Relaxed structures from a DFT study of a single Cu adatom on Cu(111) under 3% of biaxial tension

They can include metastable forms and reference structures, such as a clean host or a free molecule. Learned potentials proposed many of the starting structures, and made any amorphous part.

A clean slab (Cu64), relaxed in r2SCAN+rVV10 with the first 32 atoms held:
64
Lattice="10.373 0 0 5.1865 8.9833 0 0 0 21.7" pbc="T T F"
Cu 1.297 0.749 2
Cu 3.89 0.749 2
Cu 6.483 0.749 2
Cu 9.076 0.749 2
Cu 2.593 2.994 2
Cu 5.186 2.994 2
Cu 7.78 2.994 2
Cu 10.373 2.994 2
Cu 3.89 5.24 2
Cu 6.483 5.24 2
Cu 9.076 5.24 2
Cu 11.67 5.24 2
Cu 5.186 7.486 2
Cu 7.78 7.486 2
Cu 10.373 7.486 2
Cu 12.966 7.486 2
Cu 2.593 1.497 4.056
Cu 5.186 1.497 4.056
Cu 7.78 1.497 4.056
Cu 10.373 1.497 4.056
Cu 3.89 3.743 4.056
Cu 6.483 3.743 4.056
Cu 9.076 3.743 4.056
Cu 11.67 3.743 4.056
Cu 5.186 5.989 4.056
Cu 7.78 5.989 4.056
Cu 10.373 5.989 4.056
Cu 12.966 5.989 4.056
Cu 6.483 8.235 4.056
Cu 9.076 8.235 4.056
Cu 11.67 8.235 4.056
Cu 14.263 8.235 4.056
Cu 0 0 6.043
Cu 2.593 0 6.043
Cu 5.187 0 6.043
Cu 7.78 0 6.043
Cu 1.297 2.246 6.043
Cu 3.89 2.246 6.043
Cu 6.483 2.246 6.043
Cu 9.076 2.246 6.043
Cu 2.593 4.492 6.043
Cu 5.186 4.492 6.043
Cu 7.78 4.492 6.043
Cu 10.373 4.492 6.043
Cu 3.89 6.737 6.043
Cu 6.483 6.737 6.043
Cu 9.076 6.737 6.043
Cu 11.67 6.737 6.043
Cu 1.297 0.749 8.024
Cu 3.89 0.749 8.024
Cu 6.483 0.749 8.024
Cu 9.076 0.749 8.024
Cu 2.593 2.994 8.024
Cu 5.186 2.994 8.024
Cu 7.78 2.994 8.024
Cu 10.373 2.994 8.024
Cu 3.89 5.24 8.024
Cu 6.483 5.24 8.024
Cu 9.076 5.24 8.024
Cu 11.67 5.24 8.024
Cu 5.186 7.486 8.024
Cu 7.78 7.486 8.024
Cu 10.373 7.486 8.024
Cu 12.966 7.486 8.024

A clean slab (Cu64), relaxed in PBEsol with the first 32 atoms held:
64
Lattice="10.3824 0 0 5.1912 8.9914 0 0 0 21.7195" pbc="T T F"
Cu 1.298 0.749 2.002
Cu 3.893 0.749 2.002
Cu 6.489 0.749 2.002
Cu 9.085 0.749 2.002
Cu 2.596 2.997 2.002
Cu 5.191 2.997 2.002
Cu 7.787 2.997 2.002
Cu 10.382 2.997 2.002
Cu 3.893 5.245 2.002
Cu 6.489 5.245 2.002
Cu 9.085 5.245 2.002
Cu 11.68 5.245 2.002
Cu 5.191 7.493 2.002
Cu 7.787 7.493 2.002
Cu 10.382 7.493 2.002
Cu 12.978 7.493 2.002
Cu 2.596 1.499 4.059
Cu 5.191 1.499 4.059
Cu 7.787 1.499 4.059
Cu 10.382 1.499 4.059
Cu 3.893 3.746 4.059
Cu 6.489 3.746 4.059
Cu 9.085 3.746 4.059
Cu 11.68 3.746 4.059
Cu 5.191 5.994 4.059
Cu 7.787 5.994 4.059
Cu 10.382 5.994 4.059
Cu 12.978 5.994 4.059
Cu 6.489 8.242 4.059
Cu 9.085 8.242 4.059
Cu 11.68 8.242 4.059
Cu 14.276 8.242 4.059
Cu 0 0 6.045
Cu 2.596 0 6.045
Cu 5.191 0 6.045
Cu 7.787 0 6.045
Cu 1.298 2.248 6.045
Cu 3.893 2.248 6.045
Cu 6.489 2.248 6.045
Cu 9.085 2.248 6.045
Cu 2.596 4.496 6.045
Cu 5.191 4.496 6.045
Cu 7.787 4.496 6.045
Cu 10.382 4.496 6.045
Cu 3.893 6.744 6.045
Cu 6.489 6.744 6.045
Cu 9.085 6.744 6.045
Cu 11.68 6.744 6.045
Cu 1.298 0.749 8.024
Cu 3.893 0.749 8.024
Cu 6.489 0.749 8.024
Cu 9.085 0.749 8.024
Cu 2.596 2.997 8.024
Cu 5.191 2.997 8.024
Cu 7.787 2.997 8.024
Cu 10.382 2.997 8.024
Cu 3.893 5.245 8.024
Cu 6.489 5.245 8.024
Cu 9.085 5.245 8.024
Cu 11.68 5.245 8.024
Cu 5.191 7.493 8.024
Cu 7.787 7.493 8.024
Cu 10.382 7.493 8.024
Cu 12.978 7.493 8.024

A clean slab (Cu64), relaxed in RPBE with the first 32 atoms held:
64
Lattice="10.7008 0 0 5.3504 9.2672 0 0 0 22.3857" pbc="T T F"
Cu 1.338 0.772 2.063
Cu 4.013 0.772 2.063
Cu 6.688 0.772 2.063
Cu 9.363 0.772 2.063
Cu 2.675 3.089 2.063
Cu 5.35 3.089 2.063
Cu 8.026 3.089 2.063
Cu 10.701 3.089 2.063
Cu 4.013 5.406 2.063
Cu 6.688 5.406 2.063
Cu 9.363 5.406 2.063
Cu 12.038 5.406 2.063
Cu 5.35 7.723 2.063
Cu 8.026 7.723 2.063
Cu 10.701 7.723 2.063
Cu 13.376 7.723 2.063
Cu 2.675 1.545 4.184
Cu 5.35 1.545 4.184
Cu 8.026 1.545 4.184
Cu 10.701 1.545 4.184
Cu 4.013 3.861 4.184
Cu 6.688 3.861 4.184
Cu 9.363 3.861 4.184
Cu 12.038 3.861 4.184
Cu 5.35 6.178 4.184
Cu 8.026 6.178 4.184
Cu 10.701 6.178 4.184
Cu 13.376 6.178 4.184
Cu 6.688 8.495 4.184
Cu 9.363 8.495 4.184
Cu 12.038 8.495 4.184
Cu 14.714 8.495 4.184
Cu 0 0 6.228
Cu 2.675 0 6.228
Cu 5.35 0 6.228
Cu 8.026 0 6.228
Cu 1.338 2.317 6.228
Cu 4.013 2.317 6.228
Cu 6.688 2.317 6.228
Cu 9.363 2.317 6.228
Cu 2.675 4.634 6.228
Cu 5.35 4.634 6.228
Cu 8.026 4.634 6.228
Cu 10.701 4.634 6.228
Cu 4.013 6.95 6.228
Cu 6.688 6.95 6.228
Cu 9.363 6.95 6.228
Cu 12.038 6.95 6.228
Cu 1.338 0.772 8.27
Cu 4.013 0.772 8.27
Cu 6.688 0.772 8.27
Cu 9.363 0.772 8.27
Cu 2.675 3.089 8.27
Cu 5.35 3.089 8.27
Cu 8.026 3.089 8.27
Cu 10.701 3.089 8.27
Cu 4.013 5.406 8.27
Cu 6.688 5.406 8.27
Cu 9.363 5.406 8.27
Cu 12.038 5.406 8.27
Cu 5.35 7.723 8.27
Cu 8.026 7.723 8.27
Cu 10.701 7.723 8.27
Cu 13.376 7.723 8.27
